Relaxed structures: Fm-3m BaO(100) on F-43m BP(100)

5 cells of BaO(100) on 8 of BP(100), with [031] along [001]; the film is strained by +3.8% and +3.8% in the plane and −2.1% along its normal. The learned potential PET-MAD placed the film on the substrate, for up to three pairs of terminations. DFT then relaxed up to 6 Å on each side of the interface, with the rest of the substrate held and the rest of the film rigid, and the same atoms of each slab alone.

The strained slab of Fm-3m BaO(100) alone (35 Ba and 35 O atoms), relaxed in r2SCAN+rVV10:
70
Lattice="6.4021 6.4021 0 -6.4021 6.4021 0 0 0 30.24" pbc="T T F"
Ba -1.298 3.451 7.074
Ba 3.823 6.012 7.074
Ba -0.019 7.292 7.074
Ba -3.86 8.572 7.074
Ba 1.26 11.133 7.074
O 0.29 0.778 7.188
O 1.569 4.62 7.188
O -2.27 5.902 7.188
O 2.852 8.462 7.188
O -0.992 9.741 7.188
Ba -0.001 0.885 9.717
O -1.228 3.424 9.66
Ba 1.28 4.727 9.718
Ba -2.562 6.007 9.717
O 3.894 5.986 9.66
O 0.053 7.266 9.66
O -3.788 8.546 9.66
Ba 2.56 8.568 9.717
Ba -1.282 9.848 9.718
O 1.332 11.107 9.659
O 0.043 0.869 12.424
Ba -1.237 3.43 12.424
O 1.324 4.71 12.424
O -2.517 5.991 12.424
Ba 3.885 5.991 12.424
Ba 0.043 7.271 12.424
Ba -3.798 8.552 12.424
O 2.604 8.552 12.424
O -1.237 9.832 12.424
Ba 1.324 11.113 12.424
Ba 0.043 0.869 15.125
O -1.237 3.43 15.125
Ba 1.324 4.71 15.125
Ba -2.517 5.991 15.125
O 3.885 5.991 15.125
O 0.043 7.271 15.125
O -3.798 8.552 15.125
Ba 2.604 8.552 15.125
Ba -1.237 9.832 15.125
O 1.324 11.113 15.125
O 0.043 0.869 17.826
Ba -1.237 3.43 17.826
O 1.324 4.71 17.826
O -2.517 5.991 17.826
Ba 3.885 5.991 17.826
Ba 0.043 7.271 17.826
Ba -3.798 8.552 17.826
O 2.604 8.552 17.826
O -1.237 9.832 17.826
Ba 1.324 11.113 17.826
Ba 0.046 0.874 20.545
Ba 1.327 4.715 20.545
Ba -2.514 5.996 20.545
Ba 2.607 8.557 20.545
Ba -1.234 9.837 20.545
O -1.254 3.428 20.601
O 3.868 5.988 20.601
O 0.027 7.269 20.601
O -3.814 8.549 20.601
O 1.307 11.11 20.601
O 0.04 0.852 23.084
O 1.321 4.693 23.084
O -2.521 5.973 23.084
O 2.601 8.534 23.084
O -1.24 9.815 23.084
Ba -1.242 3.43 23.193
Ba 3.88 5.991 23.193
Ba 0.039 7.271 23.193
Ba -3.802 8.551 23.193
Ba 1.319 11.112 23.193

The interface (80 B, 35 Ba, 35 O and 80 P atoms), relaxed in r2SCAN+rVV10:
230
Lattice="6.4021 6.4021 0 -6.4021 6.4021 0 0 0 56" pbc="T T F"
P 0.001 4.794 6.948
P -3.2 7.995 6.948
P 3.202 7.995 6.948
P 0.001 11.196 6.948
B -1.128 4.801 8.418
B 1.129 4.803 8.421
B -4.329 8.002 8.418
B -2.072 8.004 8.421
B 2.073 8.002 8.418
B 4.33 8.004 8.421
B -1.128 11.203 8.418
B 1.129 11.205 8.421
P -1.6 3.201 9.397
P 1.602 3.201 9.395
P -4.801 6.402 9.397
P -1.599 6.402 9.395
P 1.602 6.402 9.397
P 4.803 6.402 9.395
P -1.599 9.603 9.397
P 1.602 9.603 9.395
B 0.001 0.044 10.551
B -3.2 3.245 10.551
B 0.001 3.156 10.552
B 3.202 3.245 10.551
B -3.2 6.357 10.552
B 0.001 6.446 10.551
B 3.202 6.357 10.552
B 0.001 9.558 10.552
P 0 1.599 11.702
P -3.201 4.801 11.702
P 0.001 4.801 11.664
P 3.201 4.801 11.702
P -3.2 8.002 11.664
P 0 8.002 11.702
P 3.202 8.002 11.664
P 0.001 11.203 11.664
B -1.601 1.601 12.814
B 1.6 1.601 12.814
B -4.802 4.802 12.814
B -1.6 4.802 12.814
B 1.601 4.802 12.814
B 4.802 4.802 12.814
B -1.601 8.003 12.814
B 1.601 8.003 12.814
P -1.601 3.201 13.946
P 1.6 3.201 13.946
P -4.802 6.402 13.946
P -1.601 6.402 13.946
P 1.6 6.402 13.946
P 4.802 6.402 13.946
P -1.601 9.603 13.946
P 1.601 9.603 13.946
B 0 0 15.078
B -3.201 3.201 15.078
B 0 3.201 15.078
B 3.201 3.201 15.078
B -3.201 6.402 15.078
B 0 6.402 15.078
B 3.201 6.402 15.078
B 0 9.603 15.078
P 0 1.601 16.21
P -3.201 4.802 16.21
P 0 4.802 16.21
P 3.201 4.802 16.21
P -3.201 8.003 16.21
P 0 8.003 16.21
P 3.201 8.003 16.21
P 0 11.204 16.21
B -1.601 1.601 17.341
B 1.601 1.601 17.341
B -4.802 4.802 17.341
B -1.6 4.802 17.341
B 1.601 4.802 17.341
B 4.802 4.802 17.341
B -1.601 8.003 17.341
B 1.601 8.003 17.341
P -1.601 3.201 18.473
P 1.6 3.201 18.473
P -4.802 6.402 18.473
P -1.601 6.402 18.473
P 1.6 6.402 18.473
P 4.802 6.402 18.473
P -1.601 9.603 18.473
P 1.601 9.603 18.473
B 0 0 19.605
B -3.201 3.201 19.605
B 0 3.201 19.605
B 3.201 3.201 19.605
B -3.201 6.402 19.605
B 0 6.402 19.605
B 3.201 6.402 19.605
B 0 9.603 19.605
P 0 1.601 20.737
P -3.201 4.802 20.737
P 0 4.802 20.737
P 3.201 4.802 20.737
P -3.201 8.003 20.737
P 0 8.003 20.737
P 3.201 8.003 20.737
P 0 11.204 20.737
B -1.601 1.601 21.868
B 1.6 1.601 21.868
B -4.802 4.802 21.868
B -1.6 4.802 21.868
B 1.601 4.802 21.868
B 4.802 4.802 21.868
B -1.601 8.003 21.868
B 1.601 8.003 21.868
P -1.601 3.201 23
P 1.6 3.201 23
P -4.802 6.402 23
P -1.601 6.402 23
P 1.6 6.402 23
P 4.802 6.402 23
P -1.601 9.603 23
P 1.601 9.603 23
B 0.003 0.011 24.139
B -0.01 3.19 24.125
B 3.202 3.212 24.131
B -3.203 6.397 24.133
B -0.006 6.412 24.125
B 3.2 6.389 24.134
B 0.006 9.59 24.14
B 3.199 9.603 24.135
P -0.022 4.8 25.217
P -3.192 8.01 25.247
P -0.005 11.203 25.247
P -0.013 1.609 25.3
P -3.222 4.799 25.277
P 3.176 4.799 25.289
P 0 7.991 25.304
P 3.209 7.991 25.256
B -1.585 4.8 26.353
B 1.504 4.797 26.397
B -4.76 8.04 26.376
B -1.633 8.009 26.441
B 1.653 7.962 26.405
B -1.577 11.198 26.361
B 1.562 11.202 26.418
B 4.756 7.988 26.458
P -1.618 6.35 27.548
P -4.818 6.473 27.523
P 1.588 3.22 27.569
P -1.631 3.259 27.562
P 4.747 6.309 27.587
P 1.599 6.357 27.591
P 1.587 9.543 27.552
P -1.647 9.671 27.567
B -0.035 0.365 28.519
B -0.034 2.784 28.544
B -3.244 6.059 28.534
B -0.029 6.817 28.542
B -0.043 9.216 28.526
B -3.248 3.612 28.57
B 3.152 3.789 28.565
B 3.15 5.731 28.605
P -0.602 1.556 29.83
P -3.83 4.867 29.835
P -0.511 8.036 29.883
P 3.346 4.684 30.265
O 2.194 4.603 31.367
Ba -2.599 7.715 32.455
Ba -0.718 12.033 32.48
Ba 1.189 6.928 32.557
Ba -0.004 3.023 32.654
Ba -3.64 3.957 32.84
O -1.156 5.7 32.89
O -5.066 7.051 32.864
O 0.354 9.425 32.908
O 4.163 8.222 32.971
O 5.179 5.446 35.285
O 1.442 6.661 35.282
O -2.546 8.145 35.299
O 0.237 3.066 35.359
Ba 2.647 4.192 35.434
O -3.726 4.291 35.406
Ba -1.163 5.46 35.411
Ba -4.971 6.795 35.396
Ba 3.909 7.875 35.396
Ba -0.038 9.358 35.357
Ba 0.099 2.931 38.079
Ba -3.742 4.211 38.079
O 2.66 4.211 38.079
O -1.181 5.492 38.079
Ba 5.221 5.492 38.079
O -5.023 6.772 38.079
Ba 1.379 6.772 38.079
Ba -2.462 8.053 38.079
O 3.94 8.053 38.079
O 0.099 9.333 38.079
O 0.099 2.931 40.779
O -3.742 4.211 40.779
Ba 2.66 4.211 40.779
Ba -1.181 5.492 40.779
O 5.221 5.492 40.779
Ba -5.023 6.772 40.779
O 1.379 6.772 40.779
O -2.462 8.053 40.779
Ba 3.94 8.053 40.779
Ba 0.099 9.333 40.779
Ba 0.099 2.931 43.48
Ba -3.742 4.211 43.48
O 2.66 4.211 43.48
O -1.181 5.492 43.48
Ba 5.221 5.492 43.48
O -5.023 6.772 43.48
Ba 1.379 6.772 43.48
Ba -2.462 8.053 43.48
O 3.94 8.053 43.48
O 0.099 9.333 43.48
Ba 2.663 4.216 46.2
Ba -1.179 5.497 46.2
Ba -5.02 6.777 46.2
Ba 3.943 8.058 46.2
Ba 0.102 9.338 46.2
O 0.082 2.929 46.256
O -3.759 4.209 46.256
O 5.204 5.489 46.256
O 1.363 6.77 46.256
O -2.479 8.05 46.256
O 2.657 4.194 48.739
O -1.185 5.474 48.739
O -5.026 6.755 48.739
O 3.937 8.035 48.739
O 0.096 9.316 48.739
Ba 0.094 2.931 48.848
Ba -3.747 4.211 48.848
Ba 5.216 5.492 48.848
Ba 1.375 6.772 48.848
Ba -2.466 8.052 48.848
